Relaxed structures: In0.5Ga0.5Sb/AlAs0.25Sb0.75 on In0.25Al0.75Sb(001)

Each layer is strained to the substrate's lattice, and an alloy is one quasirandom cell.

A superlattice of the two layers (Al24As6Ga12In12Sb42), relaxed in r2SCAN:
96
Lattice="8.8459 0 0 0 8.8459 0 0 0 36.594" pbc="T T T"
Ga 0.012 4.356 0.639
Ga 4.404 4.44 0.72
In 8.827 0.073 0.755
Ga 4.441 8.826 0.783
Sb 2.19 4.409 2.177
Sb 6.647 4.478 2.19
Sb 2.308 0.008 2.313
Sb 6.537 8.773 2.381
In 6.594 2.263 3.933
In 2.22 6.587 3.926
Ga 6.617 6.571 3.853
In 2.259 2.255 3.954
Sb 4.539 6.521 5.523
Sb 8.722 6.62 5.452
Sb 8.844 2.208 5.578
Sb 4.433 2.32 5.7
Ga 4.468 4.476 7.211
In 8.809 4.457 7.216
In 4.464 8.793 7.199
In 8.797 8.796 7.212
Sb 2.317 4.53 8.749
Sb 6.534 4.429 8.863
Sb 2.212 8.735 8.861
Sb 6.626 0.001 8.975
In 2.248 2.249 10.397
Ga 6.595 2.251 10.411
Ga 2.249 6.592 10.4
Ga 6.602 6.601 10.402
Sb 8.842 6.524 11.836
Sb 8.741 2.328 11.947
Sb 4.433 6.626 11.949
Sb 4.526 2.217 12.058
Ga 4.468 4.459 13.512
Ga 8.79 4.47 13.504
Ga 4.465 8.809 13.49
In 8.809 8.809 13.458
Sb 2.207 4.434 14.916
Sb 2.302 8.839 14.986
Sb 6.626 4.535 15.104
Sb 6.549 8.73 15.118
In 2.23 2.236 16.631
In 6.615 2.199 16.689
In 2.242 6.613 16.658
Ga 6.601 6.646 16.747
Sb 0.026 2.185 18.342
Sb 8.79 6.66 18.267
Sb 4.395 2.203 18.389
Sb 4.475 6.64 18.363
Al 8.839 4.443 19.754
Al 4.315 0.005 19.904
Al 4.427 4.417 19.853
Al 0.099 8.824 19.851
Sb 6.656 0.01 21.288
Sb 2.175 4.433 21.296
Sb 6.67 4.408 21.314
As 2.181 8.843 21.29
Al 2.103 2.111 22.714
Al 2.193 6.746 22.696
Al 6.757 2.196 22.82
Al 6.647 6.644 22.778
As 0.029 2.188 24.178
Sb 4.406 2.193 24.15
Sb 4.401 6.652 24.232
Sb 0.018 6.65 24.258
Al 0.004 0.136 25.634
Al 0.02 4.28 25.611
Al 4.422 0.039 25.711
Al 4.407 4.384 25.684
Sb 2.193 0.061 27.174
Sb 6.656 0.061 27.173
Sb 2.195 4.36 27.174
Sb 6.653 4.362 27.174
Al 2.194 6.636 28.574
Al 6.654 6.651 28.603
Al 2.21 2.208 28.766
Al 6.636 2.192 28.786
As 0.021 2.193 30.076
As 4.402 2.185 30.067
Sb 0.02 6.652 30.102
Sb 4.405 6.656 30.088
Al 0.014 4.299 31.431
Al 4.41 4.283 31.422
Al 0.103 0.125 31.51
Al 4.317 0.14 31.53
As 2.193 0.087 32.933
Sb 6.648 0.069 32.923
Sb 2.216 4.375 32.934
Sb 6.632 4.359 32.905
Al 2.218 6.757 34.239
Al 6.622 6.633 34.317
Al 2.123 2.132 34.436
Al 6.742 2.22 34.501
Sb 0.018 6.586 35.748
As 0.014 2.273 35.824
Sb 4.401 6.663 35.81
Sb 4.428 2.185 35.889
